Relaxed structures: Fm-3m Li2S(111) on Fd-3m ZnAl2S4(111)

6 cells of Li2S(111) on 2 of ZnAl2S4(111), with [1-21] along [1-10]; the film is strained by +1.8% and +1.8% in the plane and −0.6% along its normal. The learned potential PET-MAD placed the film on the substrate, for up to three pairs of terminations. DFT then relaxed up to 6 Å on each side of the interface, with the rest of the substrate held and the rest of the film rigid, and the same atoms of each slab alone.

The interface (32 Al, 72 Li, 100 S and 16 Zn atoms), relaxed in r2SCAN+rVV10:
220
Lattice="-3.5291 6.1126 0 -10.5874 -6.1126 0 0 0 56" pbc="T T F"
Al -7.093 4.054 7.478
Zn -3.343 2.145 8.123
S -12.106 -2.916 8.201
S -8.985 -2.914 8.245
S -10.545 -0.215 8.248
Zn -10.836 1.893 8.342
S -3.549 -0.081 8.359
S -8.785 3.069 8.367
S -5.378 3.071 8.359
S -3.549 6.099 8.422
S -7.033 0.005 8.469
Al -10.546 -4.05 9.601
Al -12.31 -0.998 9.601
Al -8.848 -1.034 9.642
Al -5.424 -0.991 9.833
Al -7.098 1.902 9.832
Al -5.151 5.176 9.824
S -10.593 -2.041 11.002
S -7.049 4.075 10.967
S -8.965 -5.177 11.114
S -1.633 0.988 11.141
S -3.49 4.203 11.141
S -7.094 -1.911 11.168
S -8.733 0.922 11.171
S -5.387 0.963 11.176
Zn -7.117 -4.108 11.929
Zn -3.49 2.06 11.944
Al -7.058 0 12.621
Al 0 0 12.621
Zn -10.587 -2.038 13.341
Zn -3.529 -2.037 13.341
S -10.587 -4.225 14.114
S -12.482 -0.944 14.114
S -8.693 -0.944 14.114
S -5.423 -0.944 14.114
S -1.635 -0.944 14.114
S -7.058 1.888 14.114
S -7.058 -4.075 14.22
S -3.529 2.037 14.22
Al -8.823 -5.094 15.502
Al -7.058 -2.038 15.502
Al -8.823 1.019 15.502
Al -5.294 1.019 15.502
Al -1.765 1.019 15.502
Al -3.529 4.075 15.502
S -7.058 0 16.784
S 0 0 16.784
S -8.693 -3.131 16.89
S -5.423 -3.131 16.89
S -10.587 0.15 16.89
S -3.529 0.15 16.89
S -5.164 2.981 16.89
S -1.894 2.981 16.89
Zn -10.587 -2.038 17.663
Zn -3.529 -2.037 17.663
Al -7.058 -4.075 18.384
Al -3.529 2.037 18.384
Zn -7.058 0 19.104
Zn 0 0 19.104
S -8.693 -5.019 19.878
S -7.058 -2.188 19.878
S -8.953 1.094 19.878
S -5.164 1.094 19.878
S -1.894 1.094 19.878
S -3.529 3.925 19.878
S -10.587 -2.038 19.984
S -3.529 -2.037 19.984
Al -8.823 -3.056 21.265
Al -5.294 -3.056 21.265
Al -10.587 0 21.265
Al -3.529 0 21.265
Al -5.294 3.056 21.265
Al -1.765 3.056 21.265
S -7.058 -4.075 22.547
S -3.529 2.037 22.547
S -10.587 -3.925 22.653
S -12.222 -1.094 22.653
S -8.953 -1.094 22.653
S -5.164 -1.094 22.653
S -1.894 -1.094 22.653
S -7.058 2.187 22.653
Zn -7.058 0 23.427
Zn 0 0 23.427
Al -10.587 -2.038 24.147
Al -3.529 -2.037 24.147
Zn -10.614 2.018 24.843
Zn -3.5 2.041 24.865
S -12.208 -2.99 25.648
S -8.948 -2.996 25.611
S -5.189 -2.995 25.603
S -10.621 -0.143 25.612
S -3.512 -0.144 25.64
S -5.397 3.143 25.61
S -7.066 -0.001 25.773
S -3.528 6.098 25.777
Al -8.909 -1.046 26.946
Al -7.041 2.112 26.945
Al -5.234 -1.051 26.971
Al -10.582 -4.092 27.06
Al -12.365 -1.051 27.103
Al -5.273 5.082 27.103
S -10.548 -2.028 28.308
S -7.067 4.052 28.301
S -8.936 -5.156 28.43
S -7.023 -1.922 28.403
S -8.801 0.974 28.4
S -5.429 0.997 28.411
S -1.64 0.921 28.478
S -3.531 4.197 28.465
Zn -3.444 2.052 29.119
Zn -7.206 -4.046 29.31
Al -7.124 0.03 29.541
Li -10.465 -4.389 30.221
Li -10.286 -0.54 30.267
Li -5.84 2.984 30.251
Li -2.335 -0.092 30.753
Li -2.612 4.294 30.799
Li -5.82 -2.178 31.013
S -3.725 2.065 31.519
S -10.591 1.944 31.599
S -7.174 -0.197 31.699
S -10.929 -2.131 31.786
S -3.633 -2.009 31.829
S -0.223 -0.006 31.876
Li -8.598 -2.267 32.359
Li -4.773 0.047 32.433
Li -12.001 -0.003 32.514
Li -8.235 1.958 32.454
Li -1.382 2.006 32.551
Li -4.862 4.106 32.601
Li -7.186 -4.113 34.144
Li -10.802 -2.056 34.155
Li -3.689 -2.059 34.19
Li -7.223 -0.082 34.224
Li -0.173 -0.005 34.22
Li -3.7 2.028 34.175
S -8.394 -2.091 34.909
S -4.881 -0.013 34.932
S -8.385 1.98 34.931
S -11.917 0.001 34.977
S -1.381 2.012 34.996
S -4.867 4.028 35.002
Li -9.579 -4.106 35.775
Li -6.05 -2.069 35.775
Li -9.579 -0.031 35.775
Li -2.521 -0.031 35.775
Li -6.05 2.006 35.775
Li -2.521 4.044 35.775
Li -8.402 -2.07 37.406
Li -11.931 -0.032 37.406
Li -4.873 -0.032 37.406
Li -8.402 2.005 37.406
Li -1.344 2.005 37.406
Li -4.873 4.043 37.406
S -9.578 -4.107 38.215
S -6.049 -2.069 38.215
S -9.578 -0.032 38.215
S -2.52 -0.032 38.215
S -6.049 2.006 38.215
S -2.52 4.043 38.215
Li -7.227 -4.106 39.023
Li -10.756 -2.069 39.023
Li -3.697 -2.069 39.023
Li -7.227 -0.031 39.023
Li -0.168 -0.031 39.023
Li -3.697 2.006 39.023
Li -9.579 -4.107 40.655
Li -6.049 -2.07 40.655
Li -9.579 -0.032 40.655
Li -2.52 -0.032 40.655
Li -6.05 2.005 40.655
Li -2.52 4.043 40.655
S -7.226 -4.107 41.463
S -10.755 -2.069 41.463
S -3.696 -2.069 41.463
S -7.226 -0.032 41.463
S -0.167 -0.032 41.463
S -3.696 2.006 41.463
Li -8.403 -2.069 42.272
Li -11.932 -0.031 42.272
Li -4.874 -0.031 42.272
Li -8.403 2.006 42.272
Li -1.345 2.006 42.272
Li -4.874 4.044 42.272
Li -7.226 -4.107 43.904
Li -10.755 -2.07 43.904
Li -3.697 -2.07 43.904
Li -7.226 -0.032 43.904
Li -0.168 -0.032 43.904
Li -3.697 2.005 43.904
S -8.402 -2.069 44.694
S -11.931 -0.031 44.694
S -4.873 -0.031 44.694
S -8.402 2.006 44.694
S -1.344 2.006 44.694
S -4.873 4.044 44.694
Li -9.581 -4.106 45.509
Li -6.052 -2.068 45.509
Li -9.581 -0.031 45.509
Li -2.523 -0.031 45.509
Li -6.052 2.007 45.509
Li -2.523 4.044 45.509
Li -8.402 -2.066 47.126
Li -11.931 -0.029 47.126
Li -4.873 -0.029 47.126
Li -8.402 2.009 47.126
Li -1.344 2.009 47.126
Li -4.873 4.046 47.126
S -9.579 -4.104 47.956
S -6.05 -2.066 47.956
S -9.579 -0.029 47.956
S -2.521 -0.029 47.956
S -6.05 2.009 47.956
S -2.521 4.046 47.956
Li -7.228 -4.103 48.582
Li -10.757 -2.065 48.582
Li -3.699 -2.065 48.582
Li -7.228 -0.028 48.582
Li -0.17 -0.028 48.582
Li -3.699 2.01 48.582

The strained slab of Fm-3m Li2S(111) alone (72 Li and 36 S atoms), relaxed in r2SCAN+rVV10:
108
Lattice="-3.5291 6.1126 0 -10.5874 -6.1126 0 0 0 30.72" pbc="T T F"
Li -9.577 -4.108 6.618
Li -6.048 -2.071 6.619
Li -9.576 -0.033 6.62
Li -2.519 -0.033 6.619
Li -6.048 2.004 6.619
Li -2.519 4.041 6.62
S -7.224 -4.109 7.243
S -10.753 -2.071 7.243
S -3.694 -2.071 7.242
S -7.223 -0.034 7.244
S -0.165 -0.034 7.243
S -3.694 2.004 7.243
Li -8.402 -2.072 8.074
Li -11.93 -0.033 8.072
Li -4.871 -0.032 8.074
Li -8.401 2.005 8.073
Li -1.342 2.004 8.072
Li -4.872 4.042 8.073
Li -7.226 -4.107 9.689
Li -10.756 -2.069 9.689
Li -3.698 -2.07 9.69
Li -7.226 -0.032 9.687
Li -0.168 -0.032 9.69
Li -3.697 2.006 9.691
S -8.402 -2.069 10.504
S -11.932 -0.032 10.503
S -4.873 -0.032 10.504
S -8.402 2.006 10.504
S -1.344 2.006 10.503
S -4.873 4.044 10.504
Li -9.581 -4.106 11.294
Li -6.052 -2.069 11.294
Li -9.581 -0.031 11.294
Li -2.522 -0.031 11.294
Li -6.052 2.007 11.294
Li -2.522 4.044 11.294
Li -8.404 -2.069 12.926
Li -11.933 -0.032 12.926
Li -4.875 -0.032 12.926
Li -8.404 2.006 12.926
Li -1.345 2.006 12.926
Li -4.875 4.043 12.926
S -9.58 -4.107 13.735
S -6.051 -2.069 13.735
S -9.58 -0.032 13.735
S -2.521 -0.032 13.735
S -6.051 2.006 13.735
S -2.521 4.044 13.735
Li -7.228 -4.106 14.543
Li -10.757 -2.069 14.543
Li -3.699 -2.068 14.543
Li -7.228 -0.031 14.543
Li -0.17 -0.031 14.543
Li -3.699 2.007 14.543
Li -9.58 -4.107 16.175
Li -6.051 -2.069 16.175
Li -9.58 -0.032 16.175
Li -2.522 -0.032 16.175
Li -6.051 2.006 16.175
Li -2.522 4.043 16.175
S -7.227 -4.107 16.983
S -10.756 -2.069 16.983
S -3.698 -2.069 16.983
S -7.227 -0.032 16.983
S -0.169 -0.032 16.983
S -3.698 2.006 16.983
Li -8.404 -2.069 17.792
Li -11.933 -0.031 17.792
Li -4.875 -0.031 17.792
Li -8.404 2.007 17.792
Li -1.346 2.007 17.792
Li -4.875 4.044 17.792
Li -7.227 -4.107 19.424
Li -10.756 -2.069 19.424
Li -3.698 -2.069 19.424
Li -7.227 -0.032 19.424
Li -0.169 -0.032 19.424
Li -3.698 2.006 19.424
S -8.403 -2.069 20.214
S -11.932 -0.031 20.214
S -4.874 -0.031 20.214
S -8.403 2.007 20.214
S -1.345 2.007 20.214
S -4.874 4.044 20.214
Li -9.582 -4.106 21.029
Li -6.053 -2.068 21.029
Li -9.582 -0.03 21.029
Li -2.524 -0.031 21.029
Li -6.053 2.007 21.029
Li -2.524 4.045 21.029
Li -8.403 -2.066 22.645
Li -11.933 -0.029 22.645
Li -4.874 -0.029 22.645
Li -8.403 2.009 22.645
Li -1.345 2.009 22.645
Li -4.874 4.046 22.645
S -9.581 -4.104 23.476
S -6.052 -2.066 23.476
S -9.581 -0.029 23.476
S -2.523 -0.029 23.476
S -6.052 2.009 23.476
S -2.523 4.046 23.476
Li -7.229 -4.103 24.102
Li -10.759 -2.065 24.102
Li -3.7 -2.065 24.102
Li -7.229 -0.028 24.102
Li -0.171 -0.028 24.102
Li -3.7 2.01 24.102
